Relaxed structures: amorphous Ti47Hf30Al23 oxide

A learned potential made each cell by melting and quenching, and DFT then relaxed it at 0 K.

A cell of the glass, with its volume free (Al8Hf10O64Ti16), relaxed in r2SCAN+rVV10:
98
Lattice="10.3853 0 0 0 10.3853 0 0 0 10.3853" pbc="T T T"
O 3.68 6.565 0.136
Ti 9.87 5.601 0.154
O 0.987 0.641 0.313
Hf 7.16 7.931 0.349
O 3.849 4.307 0.43
O 1.043 6.843 0.362
Ti 0.952 8.696 0.432
Al 2.352 5.397 0.67
O 3.671 0.56 0.775
O 5.297 8.567 0.791
Hf 4.63 2.478 0.921
O 6.69 6 0.968
O 9.782 9.519 1.264
Ti 9.692 1.096 1.358
O 8.236 2.541 1.434
O 5.966 0.826 1.548
Al 2.102 0.822 1.766
O 2.867 2.474 1.921
O 9.324 5.52 1.889
O 2.099 9.307 1.875
O 7.913 8.003 2.222
Hf 4.576 9.707 2.223
O 1.666 5.033 2.33
O 0.602 1.679 2.531
O 5.712 3.15 2.502
Ti 7.062 1.731 2.687
O 8.49 0.445 2.752
O 0.328 7.706 2.751
Hf 7.344 6.135 2.995
O 5.285 5.694 3.144
Ti 9.262 9.047 3.087
O 3.8 8.079 3.367
O 3.139 0.28 3.527
Hf 1.827 3.261 3.461
Ti 0.241 5.889 3.486
Ti 1.854 8.527 3.669
O 5.647 10.032 3.942
O 0.402 9.727 4.125
Al 4.878 7.012 4.306
O 3.454 3.597 4.424
Hf 5.356 4.002 4.392
O 0.17 4.226 4.433
O 9.116 6.389 4.434
O 6.606 7.484 4.358
O 6.809 2.243 4.469
O 7.283 4.771 4.458
O 1.633 6.734 4.611
O 8.426 9.268 4.793
Ti 3.976 9.986 5.096
O 1.352 2.24 5.221
Al 6.681 9.129 5.231
O 9.172 1.5 5.547
O 2.478 8.926 5.47
O 4.832 5.799 5.645
Al 8.352 5.349 5.719
Al 10.187 2.989 5.832
O 4.963 8.457 5.791
Ti 9.851 10.173 5.77
Ti 7.383 2.157 6.212
O 6.637 0.407 6.264
O 3.828 0.972 6.268
O 5.734 3.227 6.434
O 8.66 3.745 6.387
Hf 1.784 7.234 6.576
O 10.354 8.076 6.625
O 0.974 0.259 6.743
Ti 2.247 1.726 6.744
O 7.774 6.325 7.053
Hf 5.69 6.875 7.115
O 7.01 8.59 7.096
O 1.12 5.574 7.342
O 8.98 10.157 7.496
O 0.484 2.742 7.569
O 2.984 3.445 7.589
O 3.59 7.346 7.774
Ti 4.783 3.304 7.987
Hf 8.858 8.071 7.962
Ti 6.735 10.318 8.108
Al 1.396 4.122 8.242
O 7.187 1.848 8.265
O 5.166 5.048 8.337
O 2.252 1.078 8.564
Hf 0.262 0.587 8.713
O 5.005 9.795 8.688
O 0.154 8.985 9.145
O 5.9 7.129 9.203
O 4.565 1.944 9.25
Al 3.624 0.367 9.365
O 7.666 9.333 9.416
Ti 4.085 8.006 9.453
O 8.918 4.261 9.614
O 2.69 9.099 9.743
O 8.854 6.962 9.761
O 9.197 1.445 9.874
Ti 7.917 2.855 9.887
O 1.181 4.527 9.955
O 6.202 3.597 10.217
Ti 5.325 5.378 10.234

A cell of the glass, with its volume free (Al8Hf10O64Ti16), relaxed in r2SCAN+rVV10:
98
Lattice="10.4094 0 0 0 10.4094 0 0 0 10.4094" pbc="T T T"
O 5.053 1.029 0.105
Ti 6.104 2.444 0.128
Al 9.386 2.849 0.063
O 3.554 9.027 0.197
O 0.361 6.369 0.401
O 7.833 1.84 0.499
O 6.802 9.643 0.52
O 2.843 6.011 0.555
O 9.793 10.173 0.614
O 8.036 6.418 0.884
Ti 2.078 2.073 1.019
O 5.687 4.117 1.045
Al 7.072 7.907 0.953
Ti 3.793 4.541 1.082
O 0.38 2.726 1.262
O 1.244 8.604 1.257
Ti 8.12 0.172 1.426
O 8.599 4.003 1.352
Al 1.381 6.761 1.87
Ti 2.903 9.287 1.858
O 2.276 0.662 2.095
O 5.964 7.056 2.067
O 8.325 8.733 2.139
O 2.901 3.364 2.159
Hf 7.144 5.256 2.289
Ti 10.171 9.077 2.324
Ti 9.931 4.138 2.609
O 2.839 7.536 2.683
O 6.818 0.797 2.849
O 4.576 9.382 2.827
O 1.133 5.16 2.892
O 9.28 0.587 2.973
O 4.095 5.276 3.027
O 0.11 7.41 3.066
O 8.935 5.431 3.448
Hf 4.641 7.324 3.626
O 9.545 2.873 3.803
O 6.867 3.41 3.778
O 0.856 9.7 3.76
Ti 2.67 4.444 3.935
Ti 5.43 0.153 4.049
O 4.36 1.567 3.953
Ti 7.912 1.709 4.114
O 6.451 5.952 4.097
Hf 0.419 1.26 4.272
O 1.813 2.774 4.448
Hf 0.052 6.359 4.841
O 6.001 8.548 4.872
Ti 5.925 4.315 5.08
O 3.317 8.523 5.058
O 2.109 5.712 5.153
Al 1.731 9.156 5.195
O 6.819 0.896 5.316
O 3.958 3.924 5.426
O 9.354 1.172 5.568
Hf 3.257 1.837 5.631
O 4.73 6.516 5.627
Ti 7.024 7.015 5.64
O 1.792 0.46 5.693
O 8.791 7.385 5.83
O 4.585 0.171 5.941
O 10.211 4.807 6.021
O 0.758 7.958 5.982
O 7.12 5.221 6.277
O 6.193 3.056 6.404
Hf 4.6 8.534 6.609
Hf 3.516 5.498 6.922
Hf 5.867 1.224 7.276
O 6.376 7.613 7.284
Ti 9.14 1.385 7.528
O 1.262 2.764 7.5
O 8.751 3.216 7.458
O 3.866 2.036 7.583
Hf 9.816 8.237 7.608
Al 7.147 4.048 7.701
Ti 0.178 4.26 7.679
O 10.187 10.198 7.725
O 3.301 7.395 7.788
O 7.609 0.56 7.88
O 5.063 5.243 8.124
O 2.063 5.043 8.23
O 0.044 6.351 8.21
O 5.061 9.841 8.214
Al 2.546 2.379 8.686
Al 6.197 6.497 8.676
O 6.333 2.777 8.811
O 7.54 5.356 8.887
O 0.964 8.646 9.037
O 8.614 7.783 9.145
O 9.833 1.604 9.282
Hf 1.802 6.838 9.291
Al 0.391 0.002 9.477
O 9.855 4.264 9.474
O 1.887 1.075 9.749
Ti 9.146 6.1 9.795
O 5.858 7.67 9.928
Ti 5.167 9.525 9.98
O 3.173 3.246 10.155

A cell of the glass, with its volume free (Al8Hf11O66Ti16), relaxed in r2SCAN+rVV10:
101
Lattice="10.6004 0 0 0 10.6004 0 0 0 10.6004" pbc="T T T"
O 8.299 6.387 0.036
O 1.86 2.727 0.121
O 6.638 8.68 0.064
Ti 10.369 9.661 0.248
Hf 4.679 9.646 0.294
Al 3.069 3.947 0.396
O 0.036 5.597 0.481
Al 2.086 0.997 0.625
O 7.11 3.246 0.788
Hf 8.875 4.539 0.773
Ti 7.28 1.441 0.974
O 2.498 5.441 1.172
O 5.321 5.804 1.21
Ti 3.8 6.823 1.343
O 5.855 0.338 1.395
Hf 6.953 7.276 1.557
O 3.007 10.324 1.569
O 8.843 1.028 1.681
O 4.001 3.269 1.739
O 5.044 8.273 1.869
O 10.169 9.41 2.067
O 7.577 5.316 2.17
O 1.288 1.397 2.273
Ti 0.801 5.334 2.262
O 10.02 4.191 2.404
Hf 6.001 4.008 2.453
O 8.672 7.316 2.871
O 6.473 2.055 2.995
O 3.289 7.179 3.077
Hf 10.175 0.713 3.167
O 0.619 6.908 3.192
Ti 2.654 0.327 3.276
Al 5.972 0.345 3.299
Al 3.19 3.534 3.336
O 6.705 9.304 3.476
O 1.946 4.733 3.641
O 6.247 6.745 3.608
Ti 9.941 8.324 3.822
O 4.369 10.325 3.759
O 1.276 10.031 3.902
O 4.653 4.235 3.964
Hf 4.847 8.278 4.037
O 7.33 4.107 4.131
Ti 7.815 5.943 4.108
O 2.873 2.048 4.214
O 9.188 9.927 4.378
O 9.198 1.884 4.488
Hf 2.084 6.846 4.717
O 6.673 0.683 5.012
Ti 7.311 2.463 5.07
O 8.465 7.779 5.286
O 3.062 8.553 5.308
Ti 7.477 9.594 5.349
O 4.209 6.373 5.421
O 0.556 8.153 5.409
O 9.312 5.448 5.492
Al 4.715 4.614 5.689
O 5.838 8.629 5.831
O 0.685 0.653 5.982
O 0.386 3.183 5.967
O 6.821 5.897 5.993
O 5.867 3.221 6.065
Al 9.878 1.755 6.2
Hf 2.22 2.158 6.174
Ti 1.716 9.596 6.154
O 1.498 5.792 6.344
O 3.269 0.383 6.432
O 3.188 3.904 6.451
O 8.239 2.359 6.71
Ti 0.037 4.863 6.68
Ti 8.258 6.661 6.743
Hf 5.265 7.108 7.072
O 7.97 10.015 7.056
O 4.998 5.103 7.523
Al 5.722 3.499 7.828
O 1.868 9.198 7.895
Ti 2.786 5.254 8.038
O 9.542 5.975 7.959
O 7.101 7.546 8
O 10.061 1.658 8.052
O 3.562 7.099 8.068
Ti 3.891 0.624 8.235
O 2.189 1.786 8.197
O 4.948 2.009 8.302
O 0.981 4.1 8.289
Ti 8.368 2.315 8.725
O 7.216 3.676 8.683
O 5.219 9.806 8.78
O 1.414 6.44 8.908
Hf 7.291 9.452 8.879
Ti 0.757 2.499 9.141
Al 2.308 7.953 9.103
O 3.534 4.467 9.429
O 7.585 0.865 9.712
Hf 10.131 6.903 9.682
O 9.156 8.859 9.663
O 3.392 0.467 10.02
O 9.518 3.12 9.986
O 0.59 0.557 10.334
O 0.912 8.354 10.389
O 3.487 7.998 10.485

A cell of the glass, with its volume free (Al8Hf10O66Ti17), relaxed in r2SCAN+rVV10:
101
Lattice="10.4401 0 0 0 10.4401 0 0 0 10.4401" pbc="T T T"
O 4.556 7.587 0.248
O 5.335 9.99 0.169
O 7.72 0.722 0.327
Ti 8.666 2.836 0.319
O 9.094 4.582 0.318
Hf 8.001 6.464 0.275
O 7.621 8.526 0.373
O 10.158 10.114 0.548
O 1.591 3.701 0.611
Al 0.457 5.38 0.562
O 9.874 6.927 0.726
O 4.692 4.733 0.851
O 6.913 3.09 1.048
Hf 0.854 8.406 1.079
Hf 5.885 1.269 1.284
O 1.793 6.589 1.325
Ti 4.317 8.957 1.535
O 2.587 9.191 1.634
Hf 8.473 9.761 1.704
O 9.607 2.37 2.047
O 6.888 5.972 2.016
Ti 0.957 3.221 2.303
Ti 5.885 4.2 2.266
O 0.227 4.908 2.305
O 4.649 0.172 2.513
O 4.863 2.679 2.56
O 10.017 8.776 2.659
O 7.327 0.625 2.942
O 2.161 1.909 2.92
Al 1.638 5.949 2.942
O 5.021 7.935 2.933
O 2.509 4.412 3.171
O 7.685 8.335 3.255
Al 3.863 1.475 3.512
O 7.3 3.574 3.619
Ti 6.365 7.037 3.562
O 5.327 5.059 4.009
Hf 8.883 2.237 4.068
O 0.357 6.546 4.125
O 2.875 6.671 4.154
Ti 9.348 7.823 4.213
O 0.335 3.334 4.316
Al 6.581 0.275 4.609
O 0.041 0.984 4.685
Al 1.582 1.92 4.677
Ti 3.393 4.868 4.722
O 8.374 6.062 4.691
O 2.772 0.503 4.816
O 5.144 1.296 4.813
O 0.337 8.845 5.016
Ti 6.983 4.577 5.239
O 3.028 2.993 5.266
O 8.064 0.821 5.373
Hf 10.077 4.956 5.512
O 6.127 6.917 5.52
O 8.607 3.521 5.645
Hf 1.674 7.466 5.609
O 5.704 9.524 5.588
O 8.483 8.576 5.774
Ti 4.106 0.065 5.943
O 1.654 5.324 5.851
O 3.33 8.602 6.148
Hf 9.741 10.257 6.16
O 6.043 3.543 6.44
O 3.803 4.949 6.621
O 10.089 6.787 6.72
Ti 5.236 7.945 6.79
Ti 4.241 3.221 7.038
Ti 8.11 7.153 7.048
O 7.571 5.378 7.06
O 4.026 1.296 7.332
O 0.151 4.103 7.301
O 1.102 9.687 7.254
O 10.296 1.396 7.363
O 1.927 7.088 7.659
Ti 1.925 4.954 7.813
O 6.828 8.366 7.867
O 4.838 6.736 7.99
Al 9.656 2.85 8.086
O 4.309 9.289 8.127
Al 6.742 4.23 8.236
Ti 2.449 8.887 8.156
O 2.569 3.271 8.251
O 8.982 9.923 8.35
O 6.262 0.574 8.493
Al 0.158 7.047 8.504
O 8.043 3.138 8.747
O 5.072 3.674 8.693
O 8.822 7.08 8.793
Hf 0.353 0.279 9.13
Ti 4.474 0.448 9.082
O 0.686 5.538 9.23
Ti 7.344 9.759 9.158
O 2.441 0.058 9.312
O 3.136 5.429 9.352
O 0.918 8.44 9.435
O 6.644 5.549 9.542
O 10.148 2.153 9.723
Ti 4.796 6.13 9.754
Hf 3.415 3.588 10.185
O 4.35 1.818 10.42

A cell of the glass, with its volume free (Al8Hf11O66Ti16), relaxed in r2SCAN+rVV10:
101
Lattice="10.4843 0 0 0 10.4843 0 0 0 10.4843" pbc="T T T"
O 7.774 7.465 0.144
O 10.083 5.458 0.198
O 6.882 9.774 0.297
O 4.939 1.204 0.51
O 2.065 4.728 0.565
O 9.712 10.142 0.739
Hf 6.411 3.115 0.754
O 4.606 7.931 0.827
O 1.561 8.522 0.927
Ti 8.393 8.991 1.142
Hf 8.402 5.794 1.288
Al 3.3 8.945 1.391
O 0.105 3.242 1.48
O 2.651 1.597 1.664
O 4.752 3.355 1.859
O 9.607 7.657 1.875
Hf 0.547 1.173 2.047
O 7.927 3.89 2.02
O 1.514 6.441 2.095
Al 1.04 4.706 2.153
O 6.46 1.614 2.319
O 3.96 10.164 2.511
Ti 4.49 1.434 2.625
O 7.295 6.848 2.713
Ti 0.673 8.158 2.702
O 9.06 1.519 2.842
O 7.734 9.451 2.862
O 4.433 5.854 3.031
O 0.685 9.924 3.009
Al 9.331 3.327 3.083
O 9.912 5.129 3.101
O 3.051 8.151 3.093
Al 4.135 4.056 3.314
O 2.308 4.467 3.448
Ti 7.5 0.773 3.495
O 0.707 2.482 3.681
Ti 2.763 6.406 3.665
O 3.599 2.398 3.967
Ti 7.372 8.011 4.06
O 5.453 0.32 4.26
O 1.131 7.386 4.412
Al 5.342 6.039 4.616
O 5.544 7.853 4.642
Hf 4.043 9.374 4.552
O 5.329 4.216 4.664
O 9.047 7.558 4.693
O 8.903 3.731 4.864
Ti 9.056 5.757 4.882
O 7.296 1.771 4.969
Ti 1.899 2.994 4.961
O 7.211 5.785 5.043
O 2.215 10.064 5.183
O 3.577 6.057 5.344
O 7.578 9.743 5.491
Hf 6.938 3.653 5.772
Al 1.277 8.554 5.753
Ti 6.167 0.57 6.135
O 0.317 1.994 6.088
O 1.41 4.401 6.061
O 10.437 9.737 6.172
Al 1.368 0.597 6.414
O 2.696 1.947 6.398
O 2.956 8.115 6.488
O 4.717 9.959 6.489
O 5.574 2.286 6.648
O 9.405 5.346 6.711
Ti 9.92 3.422 6.755
O 0.695 7.254 6.891
Ti 8.76 9.619 6.969
O 8.266 2.666 7.094
Hf 2.525 6.098 7.184
O 6.731 4.759 7.437
O 8.624 7.95 7.58
O 7.22 0.374 7.789
Hf 3.951 2.765 7.782
O 3.944 4.807 7.798
Ti 9.954 6.727 8.019
O 1.77 10.264 7.973
Hf 3.567 9.244 8.131
O 9.577 0.139 8.496
Al 8.541 1.638 8.534
O 9.969 2.909 8.621
O 1.023 5.381 8.634
O 4.271 0.92 8.668
Ti 5.771 5.026 8.85
O 5.476 6.808 8.91
O 2.759 7.377 8.926
O 5.419 9.272 8.957
O 2.493 2.743 9.235
O 5.238 3.321 9.445
O 0.054 7.871 9.429
Ti 6.027 0.474 9.616
Hf 0.634 9.852 9.692
O 7.449 1.812 9.934
Hf 0.771 3.565 10.007
Ti 5.96 7.971 10.186
O 2.921 9.929 10.204
Ti 3.079 1.315 10.342
O 0.954 1.279 10.447
Hf 1.467 6.614 10.401
O 6.928 4.973 10.461

A cell of the glass, with its volume free (Al8Hf10O64Ti16), relaxed in r2SCAN+rVV10:
98
Lattice="10.4492 0 0 0 10.4492 0 0 0 10.4492" pbc="T T T"
O 8.991 4.407 0.235
O 4.258 3.432 0.383
O 6.489 1.197 0.462
O 6.419 4.61 0.521
O 9.484 1.773 0.629
Hf 4.941 7.877 0.577
Hf 7.882 6.114 0.708
O 1.588 0.578 0.805
O 2.749 8.401 0.818
Hf 0.757 7.729 1.01
Al 0.685 2.019 1.17
O 4.13 1.072 1.272
Ti 2.904 10.139 1.52
O 9.588 6.6 1.749
Al 5.454 3.713 1.757
O 2.568 5.114 1.818
O 6.24 6.932 1.845
O 4.855 9.368 1.903
Ti 5.835 0.471 2.235
O 7.454 10.039 2.209
O 10.435 9.115 2.464
O 0.979 2.72 2.704
O 5.828 2.313 2.839
O 1.478 7.145 2.984
O 5.13 4.589 3.273
O 7.739 5.431 3.261
Al 2.828 5.97 3.274
Ti 8.829 9.765 3.337
O 2.352 10.138 3.305
Al 6.053 6.127 3.424
O 4.224 7.049 3.541
O 9.146 1.093 3.748
Hf 9.481 6.132 3.767
Ti 1.142 8.7 4.031
O 8.573 7.907 4.08
O 5.116 0.048 4.207
O 3.428 2.317 4.222
Al 5.123 3.091 4.472
Hf 1.352 3.261 4.499
Ti 3.406 0.558 4.607
O 2.402 4.977 4.638
O 10.067 4.365 4.837
O 10.3 9.667 4.914
O 6.124 6.737 5.161
O 0.423 7.344 5.211
Ti 4.412 7.797 5.244
O 7.766 10.007 5.184
O 2.676 8.742 5.34
Ti 9.435 0.941 5.536
O 0.802 1.518 5.574
O 6.114 1.994 5.621
Al 6.182 0.151 5.782
O 4.658 4.126 5.9
Hf 9.074 8.354 6.058
O 8.788 6.174 6.204
O 3.661 6.637 6.298
O 3.422 0.762 6.397
O 8.759 2.429 6.388
Al 9.095 4.251 6.358
O 5.128 9.145 6.426
O 1.999 3.381 6.608
Ti 3.21 4.776 6.631
O 7.304 4.309 6.723
Ti 6.93 6.145 6.729
Ti 1.771 7.565 6.857
O 9.29 10.149 7.098
Ti 6.954 2.417 7.347
O 1.443 5.879 7.299
O 7.435 8.023 7.357
Hf 1.759 1.617 7.478
O 6.476 0.532 7.614
O 1.549 9.978 7.594
O 10.442 7.92 7.686
Hf 3.701 9.716 7.856
O 9.853 4.372 8.019
O 2.883 7.993 8.243
O 5.958 5.946 8.25
O 3.482 4.521 8.549
Ti 10.295 6.193 8.538
O 5.657 3.036 8.594
Ti 10.392 9.952 8.597
O 0.184 1.381 8.663
O 3.25 1.09 8.842
Ti 6.906 9.126 8.76
O 8.106 2.311 8.96
Ti 5.21 4.811 9.395
O 8.812 6.567 9.4
O 5.04 9.551 9.429
O 8.298 9.996 9.494
Ti 9.651 3.241 9.605
Hf 4.797 1.681 9.9
O 1.029 6.198 10.024
O 6.741 7.808 10.065
O 0.152 8.964 10.1
Al 8.111 1.101 10.289
O 1.095 3.258 10.329
Hf 2.458 4.765 10.405
O 4.197 6.109 10.373
